Relaxed structures from a DFT study of interstitial As in Ge4Se3S (P-1)

They can include metastable forms and reference structures, such as a clean host or a free molecule. Learned potentials proposed many of the starting structures, and made any amorphous part.

A periodic cell (AsGe32S8Se24, charge +1, net moment 2 μB), relaxed in HSE06:
65
Lattice="-11.7588 0.0165 -0.0215 3.5389 -2.9523 -10.8487 -3.7098 -11.5476 0.0072" pbc="T T T"
Ge -4.682 -4.641 -9.874
Ge -11.819 -13.351 -9.581
Ge -5.866 -13.435 -9.486
Ge -9.346 -10.422 -9.463
Ge -1.058 -7.714 -9.532
Ge -7.005 -7.588 -9.541
Ge 1.319 -4.786 -9.475
Ge -3.428 -10.659 -9.43
Se -2.543 -13.778 -9.254
Se -8.404 -13.727 -9.275
Se -3.555 -8.135 -9.269
Se -1.178 -5.159 -9.33
Se -7.12 -5.048 -9.276
Se -5.953 -10.926 -9.182
Se -0.108 -10.849 -9.214
Se -9.501 -7.884 -9.227
S -3.799 -5.367 -7.496
S -2.994 -10.937 -7.055
S -8.937 -10.68 -7.103
S -10.319 -5.038 -7.089
Se -0.706 -7.996 -7.001
Se -6.508 -7.925 -7.044
Se -1.71 -2.305 -7.008
Se -7.725 -2.108 -7.044
Ge -8.914 -13.206 -6.848
Ge -3.975 -7.729 -6.81
Ge -1.299 -4.828 -6.828
Ge -7.708 -4.667 -6.838
Ge -2.919 -13.35 -6.743
Ge -6.566 -10.454 -6.722
Ge -0.621 -10.538 -6.714
Ge -10.001 -7.424 -6.71
As -5.245 -4.196 -6.271
Ge -8.96 -1.193 -4.17
Ge -4.36 -9.763 -4.102
Ge -10.236 -9.735 -4.135
Ge -2.025 -6.956 -4.12
Ge -7.92 -6.897 -4.099
Ge -11.289 -3.984 -4.134
Ge -3.123 -1.189 -4.103
Se -10.163 -12.312 -3.847
Se -4.323 -12.302 -3.817
S -1.981 -9.366 -3.772
S -7.862 -9.303 -3.781
Se -11.254 -6.519 -3.838
S -8.905 -3.591 -3.796
Se -5.36 -6.534 -3.713
Ge -5.301 -4.062 -3.746
S -3.013 -3.597 -3.626
Se -9.452 -0.68 -1.654
Se -10.766 -9.372 -1.646
Se -4.884 -9.402 -1.608
Se -2.43 -6.505 -1.593
Se -8.353 -6.448 -1.604
Se -11.801 -3.603 -1.64
Se -3.578 -0.65 -1.626
Ge -13.289 -9.678 -1.43
Ge -7.416 -9.668 -1.404
Ge -8.55 -3.929 -1.415
Se -6.019 -3.541 -1.392
Ge -10.847 -6.849 -1.326
Ge -2.527 -3.989 -1.261
Ge -0.194 -1.09 -1.324
Ge -6.067 -0.982 -1.343
Ge -4.917 -6.901 -1.215

A periodic cell (AsGe32S8Se24, charge +3), relaxed in DD-RSH-CAM:
65
Lattice="-11.7588 0.0165 -0.0215 3.5389 -2.9523 -10.8487 -3.7098 -11.5476 0.0072" pbc="T T T"
Ge -3.676 -10.37 -10.691
Ge -11.695 -13.448 -9.558
Ge -7.034 -7.544 -9.579
Ge -5.773 -13.502 -9.521
Ge -9.244 -10.519 -9.46
Ge -0.989 -7.701 -9.516
Ge 1.326 -4.778 -9.509
Ge -4.53 -4.775 -9.397
Se -2.46 -13.789 -9.279
Se -5.769 -10.893 -9.309
Se -0.006 -10.91 -9.303
Se -3.543 -8.211 -9.307
Se -9.508 -7.986 -9.279
Se -8.294 -13.773 -9.21
Se -1.196 -5.163 -9.227
Se -7.076 -5.036 -9.24
As -4.4 -9.736 -7.534
S -10.011 -5.087 -7.135
S -9.007 -10.881 -7.017
Se -0.66 -8.023 -7.018
S -4.086 -4.976 -6.971
Se -7.607 -2.163 -7.04
Se -1.655 -2.197 -7.036
S -2.7 -11.096 -6.892
Se -6.711 -7.819 -6.944
Ge -12.087 -10.524 -6.813
Ge -9.924 -7.477 -6.797
Ge -7.636 -4.7 -6.768
Ge 0.87 -1.997 -6.78
Ge -8.804 -13.303 -6.706
Ge -1.668 -4.734 -6.721
Ge -4.273 -7.18 -6.066
Ge -6.901 -10.259 -6.048
Ge -7.916 -6.92 -4.507
Ge -10.363 -9.776 -4.151
Ge -5.443 -3.804 -4.154
Ge -8.999 -1.153 -4.158
Ge -3.017 -1.183 -4.17
Ge -4.174 -9.85 -4.121
Ge -1.96 -7.017 -4.127
Ge -11.325 -3.946 -4.136
S -7.89 -9.337 -3.962
Se -11.258 -6.521 -3.877
Se -5.423 -6.413 -3.888
Se -4.22 -12.353 -3.798
Se -10.183 -12.287 -3.822
S -8.941 -3.564 -3.814
S -3.045 -3.553 -3.812
S -1.844 -9.397 -3.743
Se -8.411 -6.387 -1.849
Se -4.78 -9.43 -1.684
Se -2.38 -6.471 -1.66
Se -3.515 -0.723 -1.682
Se -10.674 -9.37 -1.635
Se -11.832 -3.611 -1.623
Se -5.984 -3.578 -1.645
Se -9.374 -0.716 -1.631
Ge -7.283 -9.793 -1.54
Ge -8.514 -3.822 -1.457
Ge -13.187 -9.741 -1.353
Ge -10.889 -6.852 -1.361
Ge -4.797 -6.935 -1.356
Ge -2.601 -3.911 -1.417
Ge -0.117 -1.092 -1.262
Ge -6.04 -1.045 -1.316

A periodic cell (AsGe32S8Se24, charge +2, net moment 1 μB), relaxed in DD-RSH-CAM:
65
Lattice="-11.7588 0.0165 -0.0215 3.5389 -2.9523 -10.8487 -3.7098 -11.5476 0.0072" pbc="T T T"
As -3.433 -12.72 -10.155
Ge -0.999 -7.739 -9.553
Ge -7.006 -7.636 -9.639
Ge -9.389 -10.559 -9.47
Ge -4.565 -4.749 -9.526
Ge -11.5 -13.49 -9.401
Ge -5.88 -13.351 -9.383
Ge 1.387 -4.944 -9.383
Se -8.498 -13.768 -9.284
Se -3.537 -8.178 -9.273
Se -9.501 -8.015 -9.279
Se -7.077 -5.102 -9.282
Se -0.142 -10.982 -9.217
Se -6.142 -10.841 -9.156
Se -1.146 -5.183 -9.226
Ge -3.734 -10.575 -8.933
Se 1.522 -2.447 -8.599
S -9.016 -10.917 -7.071
Se -6.584 -7.914 -7.104
S -9.91 -5.228 -7.052
S -4.094 -5.147 -7.146
Se -0.637 -8.024 -7.038
Se -7.531 -2.241 -6.928
Se -1.807 -2.217 -6.942
S -3.031 -10.876 -6.796
Ge -9.864 -7.624 -6.752
Ge -7.515 -4.829 -6.752
Ge -8.759 -13.336 -6.732
Ge -12.302 -10.526 -6.738
Ge -4.076 -7.524 -6.702
Ge -1.722 -4.794 -6.74
Ge -6.699 -10.417 -6.577
Ge 0.548 -1.689 -6.035
Ge -7.928 -6.825 -4.27
Ge -10.332 -9.755 -4.246
Ge -4.313 -9.67 -4.225
S -7.915 -9.292 -4.222
Ge -2.013 -6.925 -4.168
Ge -5.435 -3.927 -4.153
Ge -3.157 -1.18 -4.187
Ge -11.261 -3.982 -4.107
Ge -8.959 -1.187 -4.095
Se -11.252 -6.501 -3.883
Se -5.396 -6.471 -3.929
Se -10.179 -12.288 -3.849
Se -4.352 -12.224 -3.786
S -1.944 -9.334 -3.82
S -8.895 -3.585 -3.79
S -3.046 -3.572 -3.834
Ge -7.438 -9.631 -1.92
Se -4.911 -9.338 -1.795
Se -10.725 -9.371 -1.719
Se -8.315 -6.505 -1.723
Se -2.481 -6.442 -1.679
Se -11.839 -3.575 -1.654
Se -3.547 -0.616 -1.694
Se -5.939 -3.575 -1.647
Se -9.417 -0.68 -1.627
Ge -13.252 -9.672 -1.475
Ge -2.623 -3.91 -1.469
Ge -10.808 -6.85 -1.374
Ge -4.985 -6.806 -1.426
Ge -8.448 -3.97 -1.425
Ge -6.044 -1.038 -1.328
Ge -0.135 -1.088 -1.245

A periodic cell (AsGe32S8Se24, charge +1), relaxed in DD-RSH-CAM:
65
Lattice="-11.7588 0.0165 -0.0215 3.5389 -2.9523 -10.8487 -3.7098 -11.5476 0.0072" pbc="T T T"
As -9.236 -12.6 -10.123
Ge -11.659 -13.351 -9.55
Ge -6.881 -7.731 -9.551
Ge -1.111 -7.649 -9.616
Ge 1.271 -4.656 -9.52
Ge -5.546 -13.553 -9.398
Ge -3.476 -10.597 -9.442
Ge -4.522 -4.895 -9.384
Se -2.748 -13.705 -9.255
Se -5.982 -11.005 -9.262
Se -9.412 -8.151 -9.253
Se -3.602 -8.04 -9.276
Se -1.219 -5.118 -9.258
Se -0.284 -10.841 -9.158
Se -7.047 -5.181 -9.237
Ge -9.658 -10.539 -8.905
Se -4.368 -2.418 -8.584
S -10.003 -5.072 -7.154
Se -0.706 -7.927 -7.08
S -3.147 -10.911 -7.039
Se -6.503 -8.055 -7.049
S -4.053 -5.242 -7.035
Se -7.681 -2.19 -7.042
Se -1.687 -2.271 -6.899
S -8.892 -10.881 -6.799
Ge -6.396 -10.578 -6.766
Ge -3.979 -7.639 -6.76
Ge -7.629 -4.734 -6.758
Ge -2.909 -13.353 -6.733
Ge -9.967 -7.451 -6.691
Ge -1.659 -4.841 -6.731
Ge -0.822 -10.439 -6.55
Ge -5.338 -1.718 -6.129
Ge -4.426 -9.775 -4.253
Ge -10.19 -9.648 -4.259
Ge -2.033 -6.871 -4.285
S -2.012 -9.328 -4.205
Ge -7.879 -6.917 -4.179
Ge 0.432 -3.927 -4.159
Ge -9.041 -1.139 -4.172
Ge -5.413 -3.979 -4.112
Ge -3.082 -1.179 -4.105
Se -11.261 -6.462 -3.945
Se -5.368 -6.5 -3.866
S -8.94 -3.545 -3.852
Se -4.287 -12.296 -3.836
Se -10.232 -12.2 -3.815
S -7.814 -9.32 -3.833
S -3.046 -3.585 -3.794
Ge -13.281 -9.612 -1.877
Se -10.749 -9.346 -1.839
Se -4.832 -9.405 -1.716
Se -2.437 -6.502 -1.736
Se -8.363 -6.41 -1.701
Se -11.826 -3.588 -1.672
Se -5.972 -3.568 -1.65
Se -9.434 -0.605 -1.674
Se -3.558 -0.68 -1.622
Ge -7.364 -9.676 -1.463
Ge -8.51 -3.878 -1.485
Ge -4.917 -6.881 -1.36
Ge -10.855 -6.827 -1.433
Ge -2.578 -3.97 -1.434
Ge -6.047 -1.05 -1.276
Ge -0.183 -1.057 -1.305

A periodic cell (AsGe32S8Se24, net moment 1 μB), relaxed in DD-RSH-CAM:
65
Lattice="-11.7588 0.0165 -0.0215 3.5389 -2.9523 -10.8487 -3.7098 -11.5476 0.0072" pbc="T T T"
Ge -9.461 -10.388 -9.942
Ge -5.766 -13.557 -9.576
Ge -11.767 -13.368 -9.599
Ge -6.937 -7.679 -9.558
Ge -3.297 -10.645 -9.454
Ge -1.042 -7.659 -9.543
Ge -4.47 -4.993 -9.467
Se -5.809 -11.001 -9.356
Ge 1.367 -4.697 -9.447
Se -8.273 -14.023 -9.317
Se -2.513 -13.693 -9.267
Se -3.525 -8.082 -9.287
Se -9.45 -7.96 -9.278
Se -0.085 -10.863 -9.222
Se -7.018 -5.178 -9.212
Se -1.156 -5.126 -9.246
As -8.443 -11.207 -7.657
S -3.147 -10.885 -7.093
Se -6.447 -8.104 -7.074
S -4.028 -5.242 -7.097
S -10.041 -4.9 -7.125
Se -7.57 -2.183 -7.099
Se -0.656 -7.947 -7.017
Se -1.743 -2.258 -7.046
Ge -6.088 -10.62 -6.863
Ge -5.04 -2.041 -6.88
Ge -3.947 -7.653 -6.784
Ge -9.868 -7.519 -6.773
Ge -2.947 -13.267 -6.736
Ge -12.28 -10.499 -6.719
Ge -1.655 -4.81 -6.748
Ge -7.692 -4.701 -6.742
S -9.785 -10.046 -6.385
Ge -4.306 -9.789 -4.165
Ge -1.966 -7.02 -4.23
Ge -11.307 -3.988 -4.177
Ge -5.442 -3.993 -4.175
Ge -8.987 -1.154 -4.166
Ge -3.102 -1.187 -4.195
Ge -7.925 -6.952 -4.128
Se -4.275 -12.33 -3.857
Ge -10.217 -9.76 -3.891
Se -5.401 -6.538 -3.864
Se -10.16 -12.291 -3.795
S -1.918 -9.4 -3.785
Se -11.233 -6.55 -3.829
S -8.93 -3.574 -3.839
S -3.059 -3.593 -3.831
S -7.854 -9.35 -3.711
Se -4.848 -9.397 -1.663
Se -2.49 -6.473 -1.714
Se -11.842 -3.61 -1.68
Se -5.961 -3.621 -1.674
Se -9.418 -0.705 -1.654
Se -3.52 -0.718 -1.672
Se -8.34 -6.443 -1.628
Ge -8.491 -3.91 -1.452
Ge -2.619 -3.931 -1.462
Ge -13.291 -9.722 -1.415
Ge -7.356 -9.735 -1.365
Se -10.767 -9.371 -1.406
Ge -4.982 -6.869 -1.36
Ge -10.83 -6.822 -1.304
Ge -6.014 -1.103 -1.317
Ge -0.159 -1.099 -1.344

A periodic cell (AsGe32S8Se24, charge -1), relaxed in DD-RSH-CAM:
65
Lattice="-11.7588 0.0165 -0.0215 3.5389 -2.9523 -10.8487 -3.7098 -11.5476 0.0072" pbc="T T T"
Ge -9.404 -10.476 -9.96
Ge -5.763 -13.56 -9.567
Ge -11.761 -13.364 -9.594
Ge -6.944 -7.686 -9.552
Ge -1.039 -7.668 -9.553
Ge -3.27 -10.664 -9.454
Ge -4.474 -4.997 -9.459
Se -5.779 -11.002 -9.35
Ge 1.38 -4.702 -9.426
Se -8.272 -14.036 -9.288
Se -2.509 -13.697 -9.276
Se -3.52 -8.094 -9.296
Se -9.444 -8.023 -9.289
Se -1.151 -5.128 -9.258
Se -0.052 -10.868 -9.217
Se -7.027 -5.181 -9.215
As -8.456 -11.21 -7.699
S -3.12 -10.897 -7.092
Se -6.454 -8.101 -7.073
S -4.01 -5.265 -7.096
S -10.047 -4.896 -7.117
Se -7.567 -2.176 -7.101
Se -0.653 -7.963 -7.032
Se -1.726 -2.263 -7.039
Ge -6.109 -10.632 -6.868
Ge -3.941 -7.674 -6.797
Ge -9.847 -7.612 -6.78
Ge -1.636 -4.814 -6.761
Ge -5.019 -2.024 -6.846
Ge -2.924 -13.272 -6.746
Ge -12.254 -10.508 -6.717
Ge -7.706 -4.694 -6.747
S -9.769 -10.091 -6.35
Ge -1.966 -7.013 -4.265
Ge -4.31 -9.782 -4.171
Ge -11.306 -3.983 -4.184
Ge -5.462 -3.976 -4.169
Ge -8.986 -1.151 -4.165
Ge -3.122 -1.16 -4.191
Ge -7.934 -6.945 -4.129
Ge -10.29 -9.705 -3.858
Se -11.231 -6.544 -3.862
Se -5.408 -6.53 -3.873
Se -10.177 -12.269 -3.779
Se -4.289 -12.319 -3.846
S -1.929 -9.388 -3.794
S -8.933 -3.571 -3.831
S -3.08 -3.564 -3.836
S -7.888 -9.332 -3.682
Se -2.486 -6.449 -1.768
Se -4.847 -9.384 -1.668
Se -11.85 -3.604 -1.687
Se -5.971 -3.607 -1.662
Se -9.421 -0.696 -1.655
Se -3.537 -0.7 -1.669
Se -8.34 -6.436 -1.632
Ge -2.628 -3.929 -1.469
Ge -13.3 -9.701 -1.402
Ge -7.362 -9.715 -1.357
Ge -4.967 -6.853 -1.381
Ge -8.496 -3.91 -1.444
Se -10.78 -9.354 -1.348
Ge -10.843 -6.803 -1.318
Ge -6.032 -1.091 -1.311
Ge -0.156 -1.093 -1.336

A periodic cell (AsGe32S8Se24, charge -3), relaxed in DD-RSH-CAM:
65
Lattice="-11.7588 0.0165 -0.0215 3.5389 -2.9523 -10.8487 -3.7098 -11.5476 0.0072" pbc="T T T"
Ge -9.351 -10.618 -10
Ge -11.778 -13.42 -9.577
Ge -6.171 -13.004 -9.53
Ge -3.051 -10.566 -9.532
Se -5.462 -10.532 -9.519
Ge -6.901 -7.737 -9.541
Ge -0.867 -7.555 -9.46
Ge -4.728 -5.237 -9.416
Ge 1.312 -4.685 -9.364
Se -4.872 -2.836 -9.392
Se -2.552 -13.704 -9.277
Se -9.354 -8.193 -9.317
Se 0.018 -10.911 -9.225
Se -3.276 -8.079 -9.207
Se -7.27 -5.247 -9.194
Se -1.196 -5.063 -9.203
As -7.891 -11.678 -8.224
S -2.888 -10.941 -7.1
S -4.05 -5.337 -7.072
Se -7.665 -2.17 -7.087
Se -6.438 -7.968 -7.04
Se -0.477 -8.027 -6.967
S -10.15 -4.87 -7.049
Se -1.748 -2.199 -6.962
Ge -5.071 -2.146 -6.999
Ge -2.921 -13.366 -6.757
Ge -9.656 -7.772 -6.801
Ge -12.275 -10.573 -6.731
Ge -3.901 -7.723 -6.729
Ge -7.819 -4.701 -6.721
Ge -1.684 -4.727 -6.724
Ge -6.974 -10.377 -6.308
S -9.367 -10.121 -6.312
Ge -1.887 -7.016 -4.27
Ge -3.123 -1.163 -4.302
Ge -7.938 -6.881 -4.164
Ge -11.313 -4.038 -4.214
Ge -5.462 -3.956 -4.193
Ge -8.993 -1.15 -4.231
Ge -10.268 -9.737 -4.092
Ge -4.34 -9.716 -4.122
Se -5.389 -6.514 -3.875
S -8.951 -3.566 -3.888
S -3.089 -3.573 -3.868
Se -10.182 -12.295 -3.837
Se -4.337 -12.263 -3.846
S -1.942 -9.372 -3.768
Se -11.187 -6.55 -3.74
S -7.919 -9.24 -3.593
Se -2.482 -6.431 -1.794
Se -8.235 -6.367 -1.692
Se -11.891 -3.6 -1.714
Se -5.989 -3.56 -1.658
Se -9.469 -0.717 -1.724
Se -3.591 -0.645 -1.717
Se -4.896 -9.354 -1.628
Ge -8.507 -3.854 -1.484
Ge -2.654 -3.924 -1.495
Ge -13.277 -9.707 -1.359
Ge -4.961 -6.821 -1.376
Ge -0.201 -1.093 -1.351
Ge -7.432 -9.688 -1.266
Se -10.768 -9.425 -1.309
Ge -6.072 -1.027 -1.344
Ge -10.663 -6.917 -1.112

A periodic cell (AsGe32S8Se24, charge +1, net moment 2 μB), relaxed in DD-RSH-CAM:
65
Lattice="-11.7588 0.0165 -0.0215 3.5389 -2.9523 -10.8487 -3.7098 -11.5476 0.0072" pbc="T T T"
Ge -4.684 -4.64 -9.887
Ge -11.821 -13.351 -9.592
Ge -7.006 -7.587 -9.55
Ge -5.868 -13.437 -9.492
Ge -9.345 -10.422 -9.469
Ge -1.058 -7.716 -9.543
Ge 1.321 -4.789 -9.479
Ge -3.425 -10.663 -9.432
Se -2.548 -13.778 -9.254
Se -8.409 -13.723 -9.274
Se -3.556 -8.137 -9.268
Se -1.178 -5.16 -9.329
Se -7.124 -5.047 -9.277
Se -5.953 -10.925 -9.181
Se -0.11 -10.848 -9.213
Se -9.504 -7.881 -9.226
S -3.793 -5.368 -7.502
S -8.941 -10.677 -7.101
S -10.319 -5.034 -7.083
S -2.995 -10.936 -7.048
Se -0.708 -7.993 -6.999
Se -6.508 -7.921 -7.043
Se -1.715 -2.305 -7.005
Se -7.73 -2.104 -7.043
Ge -8.911 -13.202 -6.839
Ge -3.971 -7.726 -6.801
Ge -1.297 -4.831 -6.817
Ge -7.71 -4.67 -6.832
Ge -2.919 -13.35 -6.733
Ge -6.568 -10.453 -6.712
Ge -0.621 -10.539 -6.703
Ge -9.999 -7.423 -6.697
As -5.242 -4.197 -6.272
Ge -8.959 -1.196 -4.186
Ge -4.36 -9.764 -4.112
Ge -10.235 -9.736 -4.144
Ge -2.027 -6.958 -4.132
Ge -7.921 -6.897 -4.111
Ge -11.288 -3.985 -4.143
Ge -3.125 -1.189 -4.115
Se -10.158 -12.318 -3.848
Se -4.32 -12.306 -3.818
S -1.981 -9.368 -3.777
S -7.861 -9.304 -3.787
Se -11.251 -6.523 -3.839
S -8.904 -3.594 -3.802
Se -5.359 -6.533 -3.712
Ge -5.306 -4.058 -3.744
S -3.016 -3.596 -3.626
Se -9.449 -0.68 -1.659
Se -10.764 -9.374 -1.645
Se -4.883 -9.403 -1.609
Se -2.426 -6.505 -1.594
Se -8.35 -6.447 -1.604
Se -11.799 -3.606 -1.64
Se -3.574 -0.648 -1.627
Ge -13.292 -9.676 -1.426
Ge -7.419 -9.664 -1.401
Ge -8.552 -3.926 -1.412
Se -6.016 -3.543 -1.382
Ge -10.845 -6.848 -1.315
Ge -2.528 -3.987 -1.254
Ge -0.194 -1.091 -1.315
Ge -6.066 -0.981 -1.333
Ge -4.916 -6.901 -1.205

A periodic cell (AsGe32S8Se24, charge +2, atomic moments summing to 0.6 μB), relaxed in r2SCAN+rVV10:
65
Lattice="-11.7588 0.0165 -0.0215 3.5389 -2.9523 -10.8487 -3.7098 -11.5476 0.0072" pbc="T T T"
As -4.521 -6.938 -10.169
Ge -11.787 -13.413 -9.634
Ge -5.795 -13.508 -9.547
Ge -9.357 -10.53 -9.513
Ge 1.292 -4.802 -9.459
Ge -3.411 -10.714 -9.376
Ge -0.831 -7.727 -9.387
Ge -6.953 -7.581 -9.396
Se -8.33 -13.927 -9.277
Se -2.525 -13.808 -9.266
Se -0.107 -10.898 -9.255
Se -9.579 -8.006 -9.293
Se -5.939 -10.954 -9.229
Se -1.222 -5.204 -9.23
Se -7.219 -5.071 -9.169
Ge -4.807 -4.789 -8.962
Se -3.274 -8.222 -8.6
S -8.886 -10.916 -7.13
S -10.089 -5.145 -7.082
Se -7.652 -2.147 -7.112
S -2.954 -11.017 -7.023
Se -6.587 -7.997 -6.95
Se -1.717 -2.256 -7.046
Se -0.559 -8.033 -6.907
S -4.114 -5.104 -6.816
Ge -8.857 -13.301 -6.71
Ge -12.312 -10.602 -6.75
Ge -6.508 -10.571 -6.743
Ge -9.835 -7.57 -6.747
Ge -1.624 -4.772 -6.729
Ge 0.812 -1.871 -6.749
Ge -7.769 -4.648 -6.59
Ge -4.236 -7.466 -6.034
Ge -12.725 -12.59 -4.256
Ge -10.237 -9.692 -4.153
Ge -7.962 -6.943 -4.188
Ge 0.337 -3.989 -4.228
Ge -5.403 -3.888 -4.239
S -8.997 -3.516 -4.218
Ge -3.103 -1.138 -4.172
Ge -4.308 -9.757 -4.095
Ge -2.007 -6.966 -4.075
Se -4.297 -12.276 -3.863
Se -10.197 -12.232 -3.923
Se -11.276 -6.5 -3.858
S -1.938 -9.37 -3.774
S -7.843 -9.341 -3.844
Se -5.448 -6.44 -3.802
S -3.03 -3.556 -3.836
Ge -8.512 -3.86 -1.916
Se -5.989 -3.556 -1.804
Se -8.352 -6.392 -1.695
Se -11.813 -3.585 -1.722
Se -9.407 -0.723 -1.719
Se -3.572 -0.658 -1.685
Se -4.88 -9.351 -1.641
Se -10.739 -9.34 -1.647
Se -2.466 -6.459 -1.61
Ge -7.419 -9.674 -1.479
Ge -2.581 -3.904 -1.468
Ge -13.246 -9.733 -1.426
Ge -0.142 -1.082 -1.365
Ge -6.075 -1.027 -1.432
Ge -10.85 -6.805 -1.335
Ge -4.941 -6.85 -1.258

A periodic cell (AsGe32S8Se24, charge +2, atomic moments summing to 0.6 μB), relaxed in r2SCAN+rVV10:
65
Lattice="-11.7588 0.0165 -0.0215 3.5389 -2.9523 -10.8487 -3.7098 -11.5476 0.0072" pbc="T T T"
As -9.315 -12.709 -10.17
Ge -6.88 -7.73 -9.557
Ge -1.116 -7.651 -9.622
Ge -3.502 -10.571 -9.46
Ge 1.317 -4.768 -9.502
Ge -5.621 -13.499 -9.385
Ge -11.749 -13.354 -9.398
Ge -4.499 -4.934 -9.389
Se -2.614 -13.791 -9.272
Se -9.415 -8.151 -9.288
Se -3.611 -8.029 -9.274
Se -1.192 -5.12 -9.264
Se -6.015 -10.975 -9.233
Se -7.025 -5.177 -9.237
Se -0.254 -10.859 -9.149
Ge -9.6 -10.561 -8.963
Se -4.357 -2.445 -8.608
S -3.124 -10.931 -7.061
Se -0.689 -7.934 -7.093
S -9.971 -5.137 -7.14
Se -6.51 -8.027 -7.049
S -4.038 -5.238 -7.035
Se -7.671 -2.218 -6.959
Se -1.642 -2.255 -6.913
S -8.907 -10.874 -6.818
Ge -2.869 -13.355 -6.725
Ge -6.416 -10.542 -6.732
Ge -3.982 -7.638 -6.75
Ge -9.944 -7.522 -6.722
Ge -7.593 -4.792 -6.749
Ge -1.637 -4.839 -6.737
Ge -0.803 -10.436 -6.57
Ge -5.321 -1.688 -6.043
Ge -4.459 -9.757 -4.23
Ge -10.198 -9.657 -4.241
S -2.034 -9.303 -4.197
Ge -7.899 -6.906 -4.175
Ge -2.052 -6.829 -4.244
Ge -9.044 -1.164 -4.194
Ge -5.392 -3.98 -4.106
Ge 0.437 -3.929 -4.141
Ge -3.091 -1.191 -4.085
Se -11.283 -6.453 -3.93
Se -5.383 -6.498 -3.873
S -8.927 -3.563 -3.851
Se -4.312 -12.285 -3.837
Se -10.242 -12.209 -3.803
S -7.825 -9.324 -3.839
S -3.022 -3.594 -3.786
Ge -13.308 -9.628 -1.916
Se -10.785 -9.323 -1.806
Se -4.85 -9.371 -1.703
Se -2.444 -6.51 -1.7
Se -8.366 -6.428 -1.686
Se -11.825 -3.561 -1.657
Se -5.965 -3.574 -1.651
Se -9.436 -0.613 -1.702
Se -3.551 -0.682 -1.62
Ge -7.377 -9.675 -1.471
Ge -8.504 -3.897 -1.485
Ge -4.939 -6.85 -1.368
Ge -10.869 -6.794 -1.431
Ge -2.573 -3.974 -1.418
Ge -6.026 -1.074 -1.267
Ge -0.176 -1.043 -1.32
